Relaxed structures from a DFT study of SiH3(NEt2) adsorbed on α-quartz SiO2(0001) with 9.7 geminal silanols per nm²

They can include metastable forms and reference structures, such as a clean host or a free molecule. Learned potentials proposed many of the starting structures, and made any amorphous part.

A slab (C4H41NO84Si36), relaxed in r2SCAN+rVV10 with the first 56 atoms held:
166
Lattice="12.8783 0 0 -6.4392 11.153 0 0 0 30" pbc="T T F"
O 4.898 0.035 5
H 0.004 0.703 5.009
O 0.299 1.628 5
H 8.283 2.296 5.009
O 8.578 3.221 5
H 3.683 3.89 5.009
O 3.978 4.815 5
H -0.916 5.483 5.009
O -0.621 6.408 5
H 7.363 7.076 5.009
O 7.658 8.001 5
H 2.764 8.669 5.009
O 3.058 9.595 5
H -1.836 10.263 5.009
H 6.634 0.006 5.192
H 2.035 1.599 5.192
H 10.314 3.192 5.192
H 5.714 4.786 5.192
H 1.115 6.379 5.192
H -3.485 7.972 5.192
H 4.794 9.565 5.192
O 7.541 0.274 5.441
O 2.942 1.867 5.441
O -1.658 3.46 5.441
O 6.621 5.053 5.441
O 2.022 6.647 5.441
O -2.578 8.24 5.441
O 5.701 9.833 5.441
Si 4.106 0.968 6.098
Si -0.493 2.562 6.098
Si 7.786 4.155 6.098
Si 3.187 5.748 6.098
Si -1.413 7.341 6.098
Si 6.866 8.935 6.098
Si 2.267 10.528 6.098
O 9.677 0.513 6.697
O 5.077 2.107 6.697
O 0.478 3.7 6.697
O 8.757 5.293 6.697
O 4.157 6.887 6.697
O -0.442 8.48 6.697
O -5.042 10.073 6.697
O -0.869 1.538 7.291
O 7.41 3.131 7.291
O 2.81 4.724 7.291
O -1.789 6.317 7.291
O 6.49 7.911 7.291
O 1.891 9.504 7.291
O -2.709 11.097 7.291
Si 10.744 0.739 7.89
Si 6.144 2.333 7.89
Si 1.545 3.926 7.89
Si -3.054 5.519 7.89
Si 5.224 7.113 7.89
Si 0.625 8.706 7.89
Si -3.974 10.299 7.89
O 6.61 0.914 8.491
O 2.024 2.511 8.491
O 10.323 4.096 8.458
O 5.691 5.694 8.492
O 1.101 7.294 8.501
O -3.508 8.876 8.485
O 4.776 10.471 8.482
O 10.052 1.568 9.087
O 5.464 3.167 9.096
O 0.865 4.764 9.091
O 9.148 6.346 9.099
O 4.543 7.946 9.095
O -0.062 9.55 9.092
O -4.643 11.14 9.099
Si 1.757 1.481 9.708
Si 10.013 3.07 9.664
Si 5.412 4.66 9.703
Si 0.827 6.253 9.708
Si -3.777 7.842 9.697
Si 4.503 9.44 9.694
Si -0.098 11.041 9.71
O 8.545 3.313 10.28
O 4.91 0.12 10.423
O 0.297 1.695 10.373
O 3.955 4.857 10.372
O -0.633 6.458 10.37
O 7.642 8.036 10.363
O 3.053 9.642 10.375
O 7.497 0.12 10.819
O 2.892 1.722 10.835
O -1.756 3.283 10.816
O 6.541 4.895 10.838
O 1.962 6.478 10.839
O -2.637 8.082 10.819
O 5.648 9.679 10.81
Si 7.868 4.209 11.441
Si 4.185 1.055 11.533
Si -0.438 2.631 11.468
Si 3.25 5.77 11.506
Si -1.34 7.394 11.482
Si 6.94 8.983 11.47
Si 2.349 10.585 11.484
O 9.861 0.522 11.99
O 0.58 3.778 11.956
O 8.932 5.307 11.955
O 4.327 6.849 12.031
O -0.264 8.483 11.99
O -4.851 10.065 11.964
O 5.233 2.146 12.085
O 7.494 3.306 12.72
O 3.705 0.201 12.822
O -0.859 1.792 12.788
O 2.785 4.919 12.798
O -1.796 6.567 12.794
O 6.482 8.168 12.786
O 1.895 9.756 12.797
Si 10.776 0.88 13.278
Si 6.229 2.493 13.323
Si 1.494 4.065 13.267
Si -3.054 5.661 13.262
Si 5.259 7.239 13.299
Si 0.648 8.845 13.279
Si -3.97 10.42 13.278
O 6.923 1.21 14.036
O 2.077 2.756 13.988
O -2.321 4.413 13.986
O 6.038 6.029 14.028
O 1.382 7.606 14.013
O -3.21 9.179 13.992
O 5.081 10.777 13.982
H 6.521 0.324 14.133
H 1.645 1.888 14.076
H 10.154 3.541 14.164
H 5.704 5.111 14.195
H 7.935 6.372 14.246
H 0.98 6.723 14.164
H -3.615 8.304 14.166
H -1.242 9.56 14.243
H 4.671 9.907 14.165
H -5.897 11.036 14.249
O 1.493 0.102 14.292
H 8.9 1.561 14.289
O 9.854 1.76 14.303
H -0.346 4.832 14.275
O 0.609 5.022 14.268
O 8.894 6.559 14.263
H 3.379 7.951 14.29
O 4.334 8.144 14.307
O -0.287 9.75 14.278
O 5.492 3.478 14.371
H 5.071 3.147 15.251
H 3.56 1.228 15.472
H 3.567 4.958 15.457
H 5.148 0.751 16.071
C 4.206 1.228 16.355
H 2.462 2.979 16.42
C 3.412 4.892 16.536
N 4.505 2.647 16.666
H 2.494 5.428 16.778
C 3.286 3.44 16.967
H 4.241 5.402 17.029
H -3.074 10.57 17.145
H 6.941 1.973 17.292
C 3.549 0.44 17.477
H 6.342 4.314 17.564
Si 5.883 2.916 17.72
H 2.588 0.872 17.759
H 3.041 3.382 18.036
H 4.183 0.401 18.365
H 5.548 2.689 19.152

A slab (C4H41NO84Si36), relaxed in r2SCAN+rVV10 with the first 56 atoms held:
166
Lattice="12.8783 0 0 -6.4392 11.153 0 0 0 30" pbc="T T F"
O 4.898 0.035 5
H 0.004 0.703 5.009
O 0.299 1.628 5
H 8.283 2.296 5.009
O 8.578 3.221 5
H 3.683 3.89 5.009
O 3.978 4.815 5
H -0.916 5.483 5.009
O -0.621 6.408 5
H 7.363 7.076 5.009
O 7.658 8.001 5
H 2.764 8.669 5.009
O 3.058 9.595 5
H -1.836 10.263 5.009
H 6.634 0.006 5.192
H 2.035 1.599 5.192
H 10.314 3.192 5.192
H 5.714 4.786 5.192
H 1.115 6.379 5.192
H -3.485 7.972 5.192
H 4.794 9.565 5.192
O 7.541 0.274 5.441
O 2.942 1.867 5.441
O -1.658 3.46 5.441
O 6.621 5.053 5.441
O 2.022 6.647 5.441
O -2.578 8.24 5.441
O 5.701 9.833 5.441
Si 4.106 0.968 6.098
Si -0.493 2.562 6.098
Si 7.786 4.155 6.098
Si 3.187 5.748 6.098
Si -1.413 7.341 6.098
Si 6.866 8.935 6.098
Si 2.267 10.528 6.098
O 9.677 0.513 6.697
O 5.077 2.107 6.697
O 0.478 3.7 6.697
O 8.757 5.293 6.697
O 4.157 6.887 6.697
O -0.442 8.48 6.697
O -5.042 10.073 6.697
O -0.869 1.538 7.291
O 7.41 3.131 7.291
O 2.81 4.724 7.291
O -1.789 6.317 7.291
O 6.49 7.911 7.291
O 1.891 9.504 7.291
O -2.709 11.097 7.291
Si 10.744 0.739 7.89
Si 6.144 2.333 7.89
Si 1.545 3.926 7.89
Si -3.054 5.519 7.89
Si 5.224 7.113 7.89
Si 0.625 8.706 7.89
Si -3.974 10.299 7.89
O 6.609 0.914 8.491
O 2.024 2.51 8.491
O 10.323 4.096 8.458
O 5.692 5.694 8.493
O 1.101 7.294 8.5
O -3.508 8.876 8.485
O 4.775 10.471 8.482
O 10.053 1.567 9.087
O 5.464 3.167 9.096
O 0.865 4.764 9.091
O 9.148 6.346 9.099
O 4.544 7.946 9.095
O -0.062 9.549 9.092
O -4.643 11.14 9.099
Si 1.756 1.481 9.708
Si 10.013 3.07 9.664
Si 5.413 4.66 9.704
Si 0.828 6.253 9.708
Si -3.776 7.843 9.697
Si 4.504 9.44 9.694
Si -0.098 11.041 9.71
O 8.545 3.313 10.28
O 4.91 0.118 10.423
O 0.297 1.695 10.373
O 3.956 4.858 10.372
O -0.631 6.459 10.371
O 7.643 8.038 10.364
O 3.054 9.642 10.377
O 7.497 0.121 10.818
O 2.893 1.722 10.835
O -1.755 3.284 10.815
O 6.542 4.894 10.839
O 1.964 6.479 10.838
O -2.635 8.083 10.818
O 5.65 9.682 10.808
Si 7.869 4.208 11.442
Si 4.186 1.055 11.533
Si -0.438 2.631 11.468
Si 3.251 5.772 11.506
Si -1.339 7.395 11.482
Si 6.942 8.987 11.47
Si 2.349 10.586 11.484
O 9.86 0.524 11.991
O 0.58 3.778 11.956
O 8.932 5.306 11.956
O 4.329 6.85 12.032
O -0.263 8.484 11.99
O -4.85 10.069 11.963
O 5.235 2.147 12.081
O 7.496 3.304 12.72
O 3.707 0.205 12.824
O -0.86 1.793 12.789
O 2.785 4.921 12.797
O -1.796 6.568 12.794
O 6.482 8.174 12.786
O 1.894 9.759 12.798
Si 10.776 0.881 13.279
Si 6.225 2.497 13.322
Si 1.494 4.067 13.267
Si -3.054 5.662 13.262
Si 5.261 7.243 13.299
Si 0.648 8.848 13.281
Si -3.969 10.422 13.278
O 6.912 1.217 14.047
O 2.077 2.76 13.991
O -2.321 4.415 13.989
O 6.043 6.034 14.028
O 1.382 7.609 14.014
O -3.21 9.181 13.99
O 5.08 10.779 13.984
H 6.512 0.329 14.14
H 1.646 1.891 14.078
H 10.154 3.543 14.165
H 5.71 5.115 14.188
H 7.935 6.375 14.245
H 0.98 6.726 14.165
H -3.615 8.306 14.165
H -1.244 9.561 14.244
H 4.671 9.909 14.166
O 1.495 0.105 14.293
H 8.9 1.564 14.29
O 9.854 1.763 14.304
H -0.346 4.835 14.274
O 0.609 5.025 14.267
O 8.894 6.561 14.263
H 3.38 7.953 14.289
O 4.334 8.146 14.306
O -0.288 9.752 14.278
H -5.895 11.038 14.251
O 5.487 3.491 14.359
H 5.059 3.174 15.243
H 3.567 5.005 15.407
H 3.517 1.268 15.538
H 5.118 0.802 16.108
C 4.185 1.291 16.403
H 2.455 3.059 16.429
C 3.423 4.966 16.488
N 4.498 2.716 16.667
H 2.512 5.518 16.726
C 3.288 3.527 16.957
H 4.261 5.481 16.96
H 6.925 2.026 17.309
H -3.085 10.662 17.269
H 6.373 4.388 17.476
C 3.555 0.54 17.565
Si 5.888 3.008 17.7
H 2.606 0.989 17.863
H 3.051 3.499 18.029
H 4.214 0.52 18.436
H 5.556 2.855 19.142

A slab (C4H41NO84Si36), relaxed in r2SCAN+rVV10 with the first 56 atoms held:
166
Lattice="12.8783 0 0 -6.4392 11.153 0 0 0 30" pbc="T T F"
O 4.898 0.035 5
H 0.004 0.703 5.009
O 0.299 1.628 5
H 8.283 2.296 5.009
O 8.578 3.221 5
H 3.683 3.89 5.009
O 3.978 4.815 5
H -0.916 5.483 5.009
O -0.621 6.408 5
H 7.363 7.076 5.009
O 7.658 8.001 5
H 2.764 8.669 5.009
O 3.058 9.595 5
H -1.836 10.263 5.009
H 6.634 0.006 5.192
H 2.035 1.599 5.192
H 10.314 3.192 5.192
H 5.714 4.786 5.192
H 1.115 6.379 5.192
H -3.485 7.972 5.192
H 4.794 9.565 5.192
O 7.541 0.274 5.441
O 2.942 1.867 5.441
O -1.658 3.46 5.441
O 6.621 5.053 5.441
O 2.022 6.647 5.441
O -2.578 8.24 5.441
O 5.701 9.833 5.441
Si 4.106 0.968 6.098
Si -0.493 2.562 6.098
Si 7.786 4.155 6.098
Si 3.187 5.748 6.098
Si -1.413 7.341 6.098
Si 6.866 8.935 6.098
Si 2.267 10.528 6.098
O 9.677 0.513 6.697
O 5.077 2.107 6.697
O 0.478 3.7 6.697
O 8.757 5.293 6.697
O 4.157 6.887 6.697
O -0.442 8.48 6.697
O -5.042 10.073 6.697
O -0.869 1.538 7.291
O 7.41 3.131 7.291
O 2.81 4.724 7.291
O -1.789 6.317 7.291
O 6.49 7.911 7.291
O 1.891 9.504 7.291
O -2.709 11.097 7.291
Si 10.744 0.739 7.89
Si 6.144 2.333 7.89
Si 1.545 3.926 7.89
Si -3.054 5.519 7.89
Si 5.224 7.113 7.89
Si 0.625 8.706 7.89
Si -3.974 10.299 7.89
O 6.61 0.913 8.494
O 2.019 2.513 8.502
O 10.292 4.096 8.484
O 5.693 5.69 8.477
O 1.094 7.286 8.486
O -3.497 8.883 8.49
O 4.801 10.471 8.463
O 10.067 1.567 9.098
O 5.461 3.166 9.094
O 0.86 4.768 9.092
O 9.157 6.359 9.099
O 4.54 7.943 9.091
O -0.055 9.539 9.097
O -4.655 11.137 9.091
Si 1.747 1.472 9.709
Si 10.022 3.064 9.697
Si 5.42 4.661 9.691
Si 0.823 6.261 9.705
Si -3.762 7.854 9.708
Si 4.503 9.444 9.673
Si -0.106 11.031 9.704
O 3.038 9.678 10.299
O 4.879 0.074 10.379
O 0.29 1.68 10.379
O 8.563 3.263 10.363
O 3.97 4.866 10.372
O -0.614 6.488 10.407
O 7.659 8.062 10.377
O 7.467 0.111 10.835
O 2.883 1.696 10.838
O -1.715 3.304 10.817
O 6.565 4.904 10.805
O 1.974 6.497 10.817
O -2.622 8.099 10.831
O 5.623 9.665 10.815
Si 2.35 10.581 11.448
Si 4.172 0.994 11.508
Si -0.42 2.619 11.487
Si 7.859 4.214 11.465
Si 3.267 5.811 11.48
Si -1.331 7.423 11.521
Si 6.933 9.002 11.475
O 9.851 0.529 11.959
O 5.248 2.083 12.018
O 0.653 3.71 11.996
O 8.939 5.302 11.959
O 4.339 6.903 11.985
O -4.908 10.126 11.971
O -0.271 8.503 12.072
O 1.965 9.691 12.734
O 3.715 0.153 12.809
O -0.882 1.795 12.799
O 7.402 3.402 12.784
O 2.815 4.987 12.796
O -1.811 6.57 12.808
O 6.495 8.168 12.793
Si 10.741 0.887 13.266
Si 6.176 2.474 13.287
Si 1.568 4.077 13.283
Si -3.054 5.649 13.272
Si 5.25 7.259 13.277
Si 0.695 8.875 13.325
Si -4.011 10.447 13.287
O 6.953 1.256 14.009
O 2.303 2.841 14.019
O -2.307 4.401 13.983
O 5.989 6.005 13.987
O 5.035 10.794 13.994
H 6.601 0.34 14.148
O 1.392 7.614 14.074
H -3.827 8.282 14.123
O -3.426 9.167 14.057
O 1.523 0.273 14.248
H 8.842 1.598 14.228
H 1.902 1.954 14.16
H 10.163 3.529 14.158
H 5.582 5.132 14.163
H 7.906 6.29 14.239
H 0.996 6.725 14.179
H 4.634 9.919 14.164
H 0.571 0.072 14.262
O 9.803 1.778 14.268
H 4.296 3.178 14.283
O 5.25 3.375 14.296
H -0.315 4.799 14.261
O 0.64 4.989 14.281
O 8.858 6.499 14.284
H 3.369 7.949 14.276
O 4.323 8.143 14.298
O -0.081 9.874 14.328
H -1.225 7.247 15.176
H -0.525 9.629 15.22
C -1.295 7.055 16.248
H 1.305 10.937 16.315
H 5.202 0.958 16.369
H -1.981 6.218 16.389
H -0.315 6.748 16.612
H -2.835 8.495 16.577
H -3.264 10.79 16.568
N -1.009 9.494 16.767
H 0.847 8.54 16.942
C -1.838 8.279 16.963
Si -1.892 10.988 17.076
C 1.162 10.616 17.348
C 0.311 9.361 17.427
H 2.143 10.414 17.777
H 7.166 0.295 17.906
H -1.934 8.072 18.039
H 4.506 0.14 18.534
H 0.163 9.074 18.478

A slab (C4H41NO84Si36), relaxed in r2SCAN+rVV10 with the first 56 atoms held:
166
Lattice="12.8783 0 0 -6.4392 11.153 0 0 0 30" pbc="T T F"
O 4.898 0.035 5
H 0.004 0.703 5.009
O 0.299 1.628 5
H 8.283 2.296 5.009
O 8.578 3.221 5
H 3.683 3.89 5.009
O 3.978 4.815 5
H -0.916 5.483 5.009
O -0.621 6.408 5
H 7.363 7.076 5.009
O 7.658 8.001 5
H 2.764 8.669 5.009
O 3.058 9.595 5
H -1.836 10.263 5.009
H 6.634 0.006 5.192
H 2.035 1.599 5.192
H 10.314 3.192 5.192
H 5.714 4.786 5.192
H 1.115 6.379 5.192
H -3.485 7.972 5.192
H 4.794 9.565 5.192
O 7.541 0.274 5.441
O 2.942 1.867 5.441
O -1.658 3.46 5.441
O 6.621 5.053 5.441
O 2.022 6.647 5.441
O -2.578 8.24 5.441
O 5.701 9.833 5.441
Si 4.106 0.968 6.098
Si -0.493 2.562 6.098
Si 7.786 4.155 6.098
Si 3.187 5.748 6.098
Si -1.413 7.341 6.098
Si 6.866 8.935 6.098
Si 2.267 10.528 6.098
O 9.677 0.513 6.697
O 5.077 2.107 6.697
O 0.478 3.7 6.697
O 8.757 5.293 6.697
O 4.157 6.887 6.697
O -0.442 8.48 6.697
O -5.042 10.073 6.697
O -0.869 1.538 7.291
O 7.41 3.131 7.291
O 2.81 4.724 7.291
O -1.789 6.317 7.291
O 6.49 7.911 7.291
O 1.891 9.504 7.291
O -2.709 11.097 7.291
Si 10.744 0.739 7.89
Si 6.144 2.333 7.89
Si 1.545 3.926 7.89
Si -3.054 5.519 7.89
Si 5.224 7.113 7.89
Si 0.625 8.706 7.89
Si -3.974 10.299 7.89
O 6.614 0.912 8.484
O 2.02 2.509 8.491
O 10.307 4.102 8.484
O 5.697 5.689 8.473
O 1.098 7.287 8.487
O -3.503 8.877 8.479
O 4.76 10.469 8.491
O 10.068 1.576 9.094
O 5.47 3.168 9.098
O 0.865 4.759 9.094
O 9.144 6.354 9.095
O 4.545 7.943 9.098
O -0.055 9.543 9.093
O -4.644 11.136 9.099
Si 1.762 1.476 9.708
Si 10.033 3.07 9.695
Si 5.429 4.665 9.692
Si 0.827 6.253 9.699
Si -3.769 7.85 9.697
Si 4.494 9.436 9.706
Si -0.089 11.036 9.701
O 4.904 0.092 10.388
O 0.309 1.679 10.386
O 8.578 3.285 10.361
O 3.979 4.873 10.369
O -0.627 6.454 10.371
O 7.661 8.066 10.379
O 3.047 9.627 10.401
O 7.5 0.124 10.81
O 2.907 1.715 10.825
O -1.706 3.297 10.821
O 6.577 4.919 10.802
O 1.971 6.483 10.818
O -2.622 8.091 10.81
O 5.643 9.681 10.816
Si 4.203 1.032 11.503
Si -0.41 2.615 11.491
Si 7.875 4.236 11.463
Si 3.272 5.809 11.483
Si -1.323 7.41 11.476
Si 6.947 9.011 11.48
Si 2.333 10.576 11.502
O 9.854 0.513 11.999
O 5.273 2.124 12.014
O 0.655 3.711 12.003
O 8.951 5.326 11.967
O 4.346 6.9 11.989
O -0.237 8.496 11.963
O -4.879 10.122 11.983
O 3.738 0.198 12.807
O -0.865 1.784 12.802
O 7.423 3.411 12.775
O 2.834 4.961 12.789
O -1.777 6.591 12.796
O 6.5 8.186 12.798
O 1.86 9.779 12.824
Si 10.75 0.898 13.291
Si 6.182 2.513 13.301
Si 1.586 4.058 13.283
Si -3.025 5.678 13.268
Si 5.249 7.28 13.28
Si 0.666 8.781 13.287
Si -3.956 10.448 13.278
O 1.535 7.528 13.857
O 2.338 2.809 13.987
O -2.285 4.429 13.984
O 5.992 6.04 14.01
O -3.241 9.173 13.964
O 6.899 1.285 14.061
H 10.182 3.556 14.149
H -3.655 8.306 14.146
O 5.027 10.82 14.059
H 8.849 1.658 14.198
H 1.931 1.941 14.183
H 5.583 5.166 14.175
H 7.957 6.365 14.249
H 1.113 6.699 14.155
H 3.353 7.972 14.222
H 4.629 9.938 14.204
H 0.615 0.006 14.296
O 1.571 0.189 14.307
O 9.809 1.829 14.259
H 4.287 3.23 14.255
O 5.242 3.425 14.29
H -0.282 4.786 14.282
O 0.678 4.944 14.316
O 8.912 6.556 14.28
O 4.308 8.175 14.276
H -1.248 9.403 14.262
O -0.293 9.387 14.437
H 6.606 0.988 14.984
H 2.001 10.63 15.374
H -2.256 10.687 16.118
H 4.058 1.948 16.482
C 2.08 10.63 16.462
H 8 2.165 16.555
H 6.407 2.887 16.645
N 6.402 0.809 16.665
H 9.191 0.285 16.756
H 2.54 9.689 16.769
H 0.105 9.891 16.799
Si 4.674 0.675 16.92
C 7.03 2.089 17.058
C 0.704 10.754 17.096
H 0.791 10.73 18.19
H 4.321 0.43 18.346
C 7.213 2.294 18.555
H 7.621 3.288 18.742
H 7.904 1.569 18.984
H 6.263 2.215 19.087
